Relaxed structures from a DFT study of Ni on Ga's site at the threading edge (a-type) dislocation in GaN (P63mc)

They can include metastable forms and reference structures, such as a clean host or a free molecule. Learned potentials proposed many of the starting structures, and made any amorphous part.

The defect in the dipole's cell (Ga339N340Ni, charge +1, net moment 2 μB), relaxed in r2SCAN:
680
Lattice="27.1054 0 -0.0001 1.511 27.6512 -0.0001 0 0 10.3674" pbc="T T T"
Ga 16.187 1.616 0
Ga 19.52 1.558 0
Ga 22.861 1.606 -0.001
Ga 12.819 1.769 0
Ga 26.248 1.754 -0.001
Ga 2.556 1.934 -0.001
Ga 9.427 1.946 -0.001
Ga 4.122 4.734 -0.001
Ga 7.866 4.753 0
Ga 17.971 9.803 0.001
Ga 21.074 9.767 0.001
Ga 24.167 9.846 0
Ga 14.909 9.945 0
Ga 27.196 10.044 -0.001
Ga 11.894 10.133 -0.001
Ga 19.517 12.535 0.002
Ga 22.58 12.556 0.001
Ga 16.495 12.693 0.001
Ga 25.589 12.762 -0.001
Ga 13.5 12.9 0
Ga 10.526 13.128 -0.001
Ga 18.054 15.419 0.001
Ga 15.08 15.667 0.003
Ga 26.979 15.769 0
Ga 12.081 15.867 0.003
Ga 2.894 15.977 0.001
Ga 9.047 16.018 0.002
Ga 5.968 16.059 0
Ga 16.74 18.422 0.009
Ga 25.322 18.481 0.005
Ga 13.707 18.609 0.006
Ga 1.266 18.687 0.003
Ga 10.627 18.75 0.004
Ga 4.374 18.798 0.002
Ga 7.507 18.818 0.002
Ga 18.896 21.107 0.022
Ga 15.591 21.291 0.003
Ga 12.347 21.449 0.003
Ga 2.648 21.491 0
Ga 9.12 21.543 0.001
Ga 5.89 21.558 0
Ga 21.03 23.713 0.005
Ga 17.534 23.894 0.008
Ga 24.541 23.917 0.005
Ga 14.148 24.077 0.004
Ga 27.946 24.103 0.001
Ga 4.196 24.243 0
Ga 10.811 24.227 0.001
Ga 7.507 24.284 0
Ga 19.345 26.5 0.002
Ga 22.719 26.502 0.002
Ga 15.942 26.661 0.004
Ga 26.139 26.667 0.003
Ga 2.442 26.842 0.001
Ga 12.555 26.838 0.002
Ga 5.835 26.992 -0.001
Ga 9.176 26.991 0
N 5.211 7.798 1.949
N 17.975 9.813 1.946
N 21.077 9.775 1.945
N 24.171 9.856 1.944
N 14.906 9.959 1.947
N 27.209 10.057 1.942
N 11.877 10.15 1.945
N 3.033 10.38 1.922
N 8.942 10.423 1.923
N 5.987 10.654 1.899
N 19.524 12.551 1.937
N 22.573 12.573 1.936
N 16.506 12.71 1.943
N 25.577 12.78 1.939
N 13.511 12.922 1.945
N 1.431 13.074 1.936
N 10.534 13.142 1.938
N 4.435 13.299 1.928
N 7.525 13.319 1.929
N 21.035 15.266 1.918
N 18.056 15.433 1.935
N 24.009 15.477 1.932
N 15.09 15.692 1.947
N 26.963 15.791 1.942
N 12.092 15.886 1.945
N 2.879 15.996 1.939
N 9.058 16.037 1.941
N 5.967 16.074 1.939
N 19.613 18.106 1.917
N 22.445 18.112 1.906
N 16.715 18.443 1.947
N 25.334 18.503 1.943
N 13.699 18.625 1.949
N 1.267 18.7 1.944
N 4.375 18.804 1.946
N 7.509 18.824 1.947
N 10.629 18.76 1.947
N 19.521 1.532 1.965
N 16.192 1.588 1.966
N 22.857 1.574 1.965
N 12.82 1.743 1.965
N 26.248 1.722 1.964
N 2.559 1.907 1.967
N 9.423 1.923 1.968
N 5.995 2.084 1.974
N 17.88 4.278 1.959
N 21.165 4.263 1.959
N 24.473 4.334 1.959
N 14.585 4.372 1.961
N 0.73 4.493 1.962
N 11.242 4.535 1.964
N 4.168 4.706 1.971
N 7.818 4.726 1.972
N 19.523 7.008 1.953
N 22.734 7.029 1.953
N 16.321 7.074 1.954
N 25.956 7.143 1.953
N 13.119 7.215 1.955
N 2.092 7.362 1.951
N 9.892 7.415 1.952
N 6.78 7.809 1.951
N 18.738 21.131 1.959
N 23.288 21.139 1.954
N 15.541 21.294 1.957
N 26.524 21.338 1.952
N 12.336 21.445 1.956
N 2.656 21.481 1.954
N 5.892 21.55 1.954
N 9.119 21.536 1.955
N 21.034 23.652 1.986
N 17.536 23.867 1.975
N 24.534 23.879 1.972
N 14.149 24.055 1.966
N 27.943 24.074 1.963
N 4.193 24.219 1.961
N 10.814 24.207 1.963
N 7.507 24.266 1.961
N 19.352 26.463 1.973
N 22.714 26.463 1.972
N 15.948 26.629 1.969
N 26.133 26.628 1.967
N 2.438 26.809 1.964
N 12.559 26.81 1.966
N 5.83 26.964 1.967
N 9.181 26.964 1.967
Ga 17.848 0.68 2.593
Ga 21.193 0.679 2.592
Ga 14.473 0.825 2.593
Ga 24.584 0.822 2.593
Ga 0.888 0.999 2.593
Ga 11.085 1.002 2.594
Ga 4.308 1.169 2.591
Ga 7.681 1.171 2.591
Ga 16.215 3.44 2.592
Ga 19.519 3.383 2.592
Ga 22.832 3.424 2.591
Ga 12.88 3.587 2.592
Ga 26.186 3.563 2.591
Ga 2.484 3.749 2.595
Ga 9.498 3.768 2.596
Ga 5.995 3.965 2.596
Ga 17.906 6.122 2.592
Ga 21.135 6.106 2.591
Ga 14.683 6.217 2.591
Ga 24.375 6.175 2.59
Ga 0.531 6.33 2.589
Ga 11.447 6.378 2.59
Ga 3.82 6.531 2.59
Ga 8.174 6.554 2.592
Ga 19.518 8.844 2.594
Ga 16.398 8.914 2.595
Ga 22.651 8.864 2.594
Ga 25.76 8.978 2.594
Ga 13.322 9.059 2.595
Ga 1.701 9.187 2.595
Ga 10.29 9.249 2.595
Ga 4.61 9.556 2.587
Ga 7.377 9.573 2.587
Ga 17.974 11.641 2.595
Ga 21.056 11.598 2.594
Ga 24.134 11.682 2.594
Ga 14.943 11.801 2.594
Ga 27.152 11.897 2.591
Ga 11.945 12.001 2.592
Ga 3.006 12.201 2.59
Ga 8.972 12.244 2.59
Ga 5.987 12.41 2.589
Ga 19.504 14.356 2.594
Ga 22.578 14.377 2.594
Ga 16.498 14.539 2.593
Ga 25.58 14.606 2.59
Ga 13.525 14.769 2.593
Ga 1.434 14.903 2.591
Ga 10.53 14.973 2.592
Ga 4.444 15.102 2.592
Ga 7.506 15.123 2.592
Ga 21.031 17.031 2.589
Ga 18.062 17.243 2.589
Ga 24.009 17.28 2.59
Ga 15.139 17.536 2.596
Ga 26.926 17.624 2.594
Ga 12.121 17.723 2.593
Ga 2.853 17.818 2.593
Ga 5.949 17.894 2.592
Ga 9.054 17.86 2.592
Ga 22.113 19.828 2.588
Ga 17.036 20.262 2.59
Ga 25.03 20.313 2.586
Ga 13.882 20.455 2.59
Ga 28.197 20.521 2.587
Ga 4.298 20.631 2.589
Ga 10.701 20.59 2.59
Ga 7.504 20.652 2.59
Ga 19.197 22.927 2.604
Ga 22.873 22.954 2.604
Ga 15.774 23.12 2.593
Ga 26.306 23.161 2.592
Ga 2.557 23.312 2.59
Ga 12.439 23.279 2.591
Ga 5.863 23.384 2.59
Ga 9.146 23.371 2.591
Ga 21.031 25.564 2.594
Ga 17.605 25.716 2.594
Ga 24.466 25.728 2.592
Ga 14.209 25.894 2.593
Ga 27.883 25.911 2.592
Ga 4.166 26.061 2.591
Ga 7.506 26.11 2.591
Ga 10.839 26.051 2.592
Ni 19.74 19.78 2.72
N 17.911 6.127 4.545
N 21.128 6.114 4.544
N 14.708 6.217 4.544
N 24.35 6.181 4.543
N 0.449 6.323 4.539
N 11.533 6.365 4.541
N 3.562 6.49 4.52
N 8.437 6.511 4.521
N 19.515 8.842 4.538
N 16.401 8.906 4.538
N 22.644 8.861 4.537
N 13.34 9.043 4.537
N 25.742 8.968 4.534
N 1.662 9.168 4.53
N 10.332 9.225 4.532
N 4.538 9.541 4.499
N 7.453 9.558 4.5
N 17.967 11.63 4.534
N 21.056 11.592 4.533
N 24.141 11.672 4.531
N 14.937 11.784 4.536
N 27.158 11.883 4.531
N 11.942 11.981 4.535
N 3.002 12.196 4.521
N 8.978 12.238 4.523
N 5.988 12.375 4.51
N 19.499 14.347 4.525
N 22.588 14.368 4.523
N 16.493 14.528 4.532
N 25.589 14.597 4.528
N 13.519 14.751 4.538
N 1.441 14.893 4.53
N 10.524 14.962 4.533
N 4.45 15.087 4.527
N 7.499 15.107 4.527
N 21.04 17.011 4.501
N 18.084 17.244 4.518
N 23.99 17.287 4.515
N 15.155 17.522 4.542
N 26.912 17.616 4.536
N 12.125 17.712 4.541
N 2.85 17.81 4.536
N 5.946 17.889 4.536
N 9.051 17.852 4.538
N 20.279 19.867 4.531
N 21.822 19.872 4.527
N 24.918 20.308 4.54
N 28.165 20.524 4.545
N 4.287 20.636 4.545
N 10.709 20.592 4.547
N 7.502 20.657 4.545
N 17.846 0.699 4.56
N 21.195 0.7 4.559
N 14.472 0.85 4.557
N 24.583 0.851 4.556
N 0.886 1.028 4.557
N 11.086 1.026 4.558
N 4.312 1.202 4.562
N 7.676 1.202 4.562
N 19.519 3.398 4.552
N 22.829 3.443 4.552
N 16.216 3.455 4.553
N 12.888 3.602 4.553
N 26.177 3.583 4.552
N 2.47 3.764 4.559
N 9.512 3.779 4.56
N 5.995 4.025 4.572
N 17.142 20.255 4.551
N 13.915 20.454 4.55
N 19.216 22.942 4.574
N 22.853 22.962 4.572
N 15.79 23.13 4.563
N 26.289 23.171 4.559
N 2.55 23.33 4.553
N 12.444 23.293 4.556
N 5.86 23.4 4.552
N 9.146 23.386 4.552
N 21.032 25.581 4.571
N 17.607 25.74 4.561
N 24.464 25.756 4.559
N 14.211 25.918 4.558
N 27.879 25.938 4.556
N 4.168 26.089 4.557
N 7.505 26.132 4.556
N 10.835 26.075 4.558
Ga 4.884 7.716 5.084
Ga 7.111 7.732 5.086
Ga 16.187 1.616 5.184
Ga 19.52 1.558 5.183
Ga 22.861 1.606 5.183
Ga 12.819 1.77 5.184
Ga 26.249 1.754 5.183
Ga 2.556 1.934 5.183
Ga 9.426 1.946 5.183
Ga 5.995 2.12 5.18
Ga 17.88 4.294 5.181
Ga 21.162 4.281 5.181
Ga 14.59 4.387 5.179
Ga 24.467 4.353 5.179
Ga 0.712 4.508 5.177
Ga 11.261 4.546 5.177
Ga 4.122 4.734 5.183
Ga 7.866 4.753 5.184
Ga 19.521 7.012 5.181
Ga 22.72 7.033 5.18
Ga 16.332 7.075 5.181
Ga 25.912 7.144 5.178
Ga 13.165 7.211 5.178
Ga 1.947 7.352 5.178
Ga 10.042 7.403 5.178
Ga 17.971 9.804 5.185
Ga 21.074 9.768 5.185
Ga 24.167 9.846 5.185
Ga 14.908 9.945 5.184
Ga 27.196 10.044 5.183
Ga 11.894 10.133 5.183
Ga 3.013 10.377 5.177
Ga 8.968 10.419 5.178
Ga 5.99 10.577 5.165
Ga 19.517 12.535 5.188
Ga 22.58 12.556 5.187
Ga 16.494 12.691 5.186
Ga 25.59 12.761 5.183
Ga 13.5 12.899 5.184
Ga 1.444 13.059 5.181
Ga 10.526 13.127 5.183
Ga 4.452 13.269 5.181
Ga 7.514 13.29 5.181
Ga 21.037 15.241 5.192
Ga 18.049 15.414 5.189
Ga 24.022 15.456 5.187
Ga 15.078 15.666 5.187
Ga 26.98 15.769 5.185
Ga 12.08 15.867 5.186
Ga 2.894 15.977 5.185
Ga 9.047 16.018 5.185
Ga 5.968 16.059 5.184
Ga 19.64 18.067 5.195
Ga 22.425 18.085 5.202
Ga 16.733 18.419 5.197
Ga 25.327 18.48 5.193
Ga 13.704 18.609 5.19
Ga 1.267 18.687 5.188
Ga 10.626 18.75 5.187
Ga 4.375 18.798 5.185
Ga 7.506 18.818 5.185
Ga 18.819 21.137 5.188
Ga 23.238 21.161 5.195
Ga 15.575 21.292 5.19
Ga 26.497 21.339 5.185
Ga 12.343 21.449 5.186
Ga 2.65 21.491 5.183
Ga 9.119 21.543 5.184
Ga 5.89 21.558 5.184
Ga 21.03 23.713 5.205
Ga 17.524 23.906 5.196
Ga 24.547 23.927 5.195
Ga 14.145 24.08 5.188
Ga 27.948 24.104 5.187
Ga 4.196 24.243 5.184
Ga 10.81 24.227 5.185
Ga 7.507 24.284 5.184
Ga 19.344 26.5 5.187
Ga 22.719 26.503 5.186
Ga 15.94 26.665 5.188
Ga 26.14 26.669 5.186
Ga 2.443 26.843 5.185
Ga 12.554 26.839 5.186
Ga 5.835 26.993 5.183
Ga 9.176 26.991 5.183
N 19.521 1.533 7.148
N 16.192 1.589 7.15
N 22.857 1.575 7.149
N 12.819 1.745 7.149
N 26.249 1.725 7.147
N 17.88 4.279 7.143
N 21.164 4.264 7.142
N 24.473 4.335 7.143
N 14.585 4.372 7.144
N 0.731 4.494 7.146
N 11.242 4.535 7.147
N 19.523 7.009 7.137
N 22.734 7.029 7.136
N 16.321 7.075 7.138
N 25.956 7.144 7.137
N 13.119 7.215 7.139
N 2.093 7.361 7.134
N 9.892 7.415 7.136
N 5.211 7.798 7.133
N 6.78 7.809 7.134
N 17.976 9.816 7.13
N 21.077 9.777 7.128
N 24.17 9.858 7.128
N 14.906 9.958 7.131
N 11.877 10.149 7.128
N 27.21 10.056 7.125
N 3.034 10.38 7.106
N 8.942 10.422 7.107
N 5.987 10.654 7.082
N 19.526 12.558 7.122
N 22.573 12.579 7.121
N 16.504 12.709 7.127
N 25.58 12.777 7.122
N 13.51 12.921 7.129
N 1.433 13.072 7.12
N 10.533 13.141 7.122
N 4.436 13.298 7.112
N 7.526 13.319 7.112
N 21.036 15.29 7.108
N 18.05 15.433 7.121
N 24.019 15.473 7.117
N 15.087 15.69 7.131
N 26.969 15.787 7.125
N 12.09 15.885 7.128
N 2.882 15.995 7.123
N 9.058 16.036 7.124
N 5.968 16.073 7.123
N 19.576 18.112 7.095
N 22.485 18.127 7.1
N 16.701 18.446 7.135
N 25.357 18.503 7.128
N 13.691 18.625 7.133
N 1.279 18.699 7.128
N 4.379 18.804 7.129
N 7.51 18.824 7.13
N 10.626 18.76 7.131
N 18.598 21.155 7.113
N 23.457 21.178 7.117
N 15.503 21.3 7.142
N 26.568 21.342 7.136
N 12.323 21.448 7.139
N 2.671 21.484 7.136
N 9.116 21.537 7.138
N 5.896 21.551 7.137
N 14.142 24.061 7.149
N 27.95 24.08 7.147
N 4.195 24.222 7.145
N 10.811 24.209 7.146
N 7.507 24.267 7.145
N 2.44 26.812 7.148
N 12.557 26.813 7.149
N 2.559 1.908 7.15
N 9.423 1.924 7.151
N 5.995 2.085 7.157
N 4.168 4.707 7.155
N 7.818 4.726 7.156
N 21.032 23.643 7.176
N 17.52 23.885 7.16
N 24.551 23.901 7.157
N 19.351 26.464 7.157
N 22.714 26.464 7.157
N 15.944 26.636 7.152
N 26.138 26.635 7.15
N 5.83 26.965 7.15
N 9.181 26.966 7.151
Ga 19.915 19.935 7.679
Ga 22.146 19.95 7.681
Ga 17.849 0.68 7.776
Ga 21.192 0.679 7.776
Ga 14.471 0.829 7.778
Ga 24.586 0.826 7.777
Ga 0.889 1 7.777
Ga 11.084 1.004 7.778
Ga 4.308 1.17 7.775
Ga 7.681 1.172 7.775
Ga 16.215 3.441 7.775
Ga 19.519 3.384 7.775
Ga 22.831 3.425 7.775
Ga 12.879 3.589 7.776
Ga 26.187 3.565 7.775
Ga 2.484 3.75 7.779
Ga 9.498 3.769 7.779
Ga 5.995 3.966 7.78
Ga 17.906 6.123 7.775
Ga 21.135 6.107 7.775
Ga 14.683 6.218 7.775
Ga 24.375 6.176 7.774
Ga 0.531 6.331 7.773
Ga 11.447 6.378 7.774
Ga 3.82 6.532 7.774
Ga 8.174 6.554 7.776
Ga 19.518 8.845 7.778
Ga 16.399 8.915 7.778
Ga 22.65 8.865 7.777
Ga 25.759 8.979 7.778
Ga 13.321 9.059 7.778
Ga 1.702 9.187 7.778
Ga 10.29 9.248 7.779
Ga 4.611 9.555 7.771
Ga 7.378 9.572 7.771
Ga 17.976 11.644 7.778
Ga 21.057 11.601 7.777
Ga 24.133 11.685 7.777
Ga 14.943 11.8 7.778
Ga 27.153 11.895 7.775
Ga 11.945 12 7.776
Ga 3.007 12.199 7.774
Ga 8.972 12.243 7.774
Ga 5.987 12.409 7.773
Ga 19.508 14.369 7.777
Ga 22.576 14.389 7.776
Ga 16.496 14.537 7.778
Ga 25.585 14.603 7.775
Ga 13.523 14.768 7.777
Ga 1.438 14.9 7.775
Ga 10.529 14.972 7.776
Ga 4.446 15.101 7.776
Ga 7.507 15.123 7.776
Ga 21.034 17.079 7.762
Ga 18.055 17.246 7.779
Ga 24.019 17.283 7.774
Ga 15.131 17.534 7.78
Ga 26.937 17.621 7.777
Ga 12.116 17.721 7.777
Ga 2.86 17.816 7.777
Ga 5.952 17.893 7.776
Ga 9.053 17.859 7.776
Ga 16.99 20.268 7.786
Ga 25.077 20.317 7.781
Ga 13.863 20.456 7.776
Ga 28.218 20.522 7.773
Ga 4.305 20.631 7.773
Ga 10.695 20.59 7.774
Ga 7.504 20.652 7.774
Ga 19.163 22.921 7.784
Ga 22.901 22.944 7.781
Ga 15.765 23.124 7.775
Ga 26.315 23.162 7.772
Ga 2.561 23.313 7.773
Ga 12.435 23.28 7.775
Ga 5.864 23.385 7.774
Ga 9.145 23.372 7.774
Ga 21.031 25.558 7.777
Ga 17.6 25.724 7.78
Ga 24.471 25.738 7.778
Ga 14.207 25.898 7.778
Ga 27.885 25.914 7.776
Ga 4.167 26.063 7.775
Ga 7.506 26.111 7.774
Ga 10.838 26.052 7.776
N 17.846 0.699 9.744
N 21.195 0.7 9.743
N 14.473 0.848 9.742
N 24.583 0.85 9.74
N 0.886 1.027 9.741
N 11.087 1.026 9.742
N 4.312 1.202 9.745
N 7.676 1.202 9.746
N 19.519 3.398 9.736
N 22.829 3.443 9.736
N 16.216 3.455 9.736
N 12.888 3.602 9.737
N 26.177 3.583 9.736
N 2.47 3.764 9.743
N 9.512 3.779 9.744
N 17.911 6.127 9.729
N 21.128 6.113 9.728
N 14.708 6.217 9.727
N 24.35 6.181 9.727
N 0.449 6.322 9.723
N 11.533 6.365 9.724
N 3.562 6.49 9.704
N 8.437 6.511 9.705
N 19.515 8.841 9.722
N 16.401 8.906 9.722
N 22.644 8.861 9.721
N 13.34 9.044 9.72
N 25.743 8.968 9.718
N 1.662 9.168 9.714
N 10.332 9.225 9.716
N 4.539 9.541 9.683
N 7.453 9.558 9.684
N 17.966 11.63 9.717
N 21.056 11.591 9.716
N 24.141 11.672 9.715
N 14.938 11.785 9.72
N 27.158 11.883 9.715
N 11.943 11.981 9.719
N 3.002 12.196 9.705
N 8.979 12.238 9.707
N 5.988 12.375 9.694
N 19.498 14.344 9.707
N 22.588 14.366 9.706
N 16.495 14.53 9.717
N 25.589 14.597 9.713
N 13.52 14.751 9.722
N 1.44 14.893 9.714
N 10.524 14.962 9.717
N 4.45 15.087 9.711
N 7.5 15.108 9.711
N 21.036 17.007 9.678
N 18.094 17.248 9.711
N 23.988 17.286 9.704
N 15.158 17.523 9.726
N 26.912 17.616 9.72
N 12.127 17.713 9.725
N 2.849 17.81 9.72
N 5.946 17.889 9.72
N 9.051 17.852 9.722
N 20.251 19.851 9.716
N 21.81 19.862 9.73
N 17.163 20.257 9.749
N 24.909 20.311 9.743
N 13.921 20.454 9.738
N 28.163 20.524 9.733
N 4.286 20.637 9.73
N 10.71 20.592 9.732
N 7.502 20.657 9.73
N 15.793 23.129 9.745
N 26.289 23.172 9.741
N 2.549 23.33 9.737
N 12.445 23.293 9.74
N 5.86 23.4 9.735
N 9.147 23.386 9.736
N 17.609 25.736 9.749
N 24.463 25.754 9.746
N 14.212 25.917 9.743
N 27.879 25.938 9.741
N 4.168 26.089 9.741
N 7.506 26.132 9.74
N 10.836 26.075 9.742
N 5.995 4.025 9.756
N 19.22 22.933 9.756
N 22.852 22.956 9.753
N 21.032 25.584 9.753
Ga 4.884 7.716 10.268
Ga 7.111 7.732 10.269
Ga 5.99 10.577 10.349
Ga 22.413 18.105 10.346
Ga 5.995 2.12 10.364
Ga 17.88 4.294 10.365
Ga 21.162 4.281 10.365
Ga 14.59 4.386 10.363
Ga 24.467 4.353 10.363
Ga 0.712 4.508 10.36
Ga 11.262 4.545 10.361
Ga 19.521 7.011 10.365
Ga 22.721 7.033 10.364
Ga 16.331 7.075 10.364
Ga 25.912 7.144 10.362
Ga 13.165 7.211 10.362
Ga 1.947 7.352 10.362
Ga 10.042 7.402 10.362
Ga 3.013 10.377 10.361
Ga 8.968 10.419 10.361
Ga 1.444 13.059 10.365
Ga 4.452 13.269 10.364
Ga 7.514 13.29 10.365
Ga 21.036 15.244 10.363
Ga 24.018 15.458 10.366
Ga 19.655 18.102 10.362
Ga 23.179 21.137 10.365
Ga 26.488 21.339 10.365
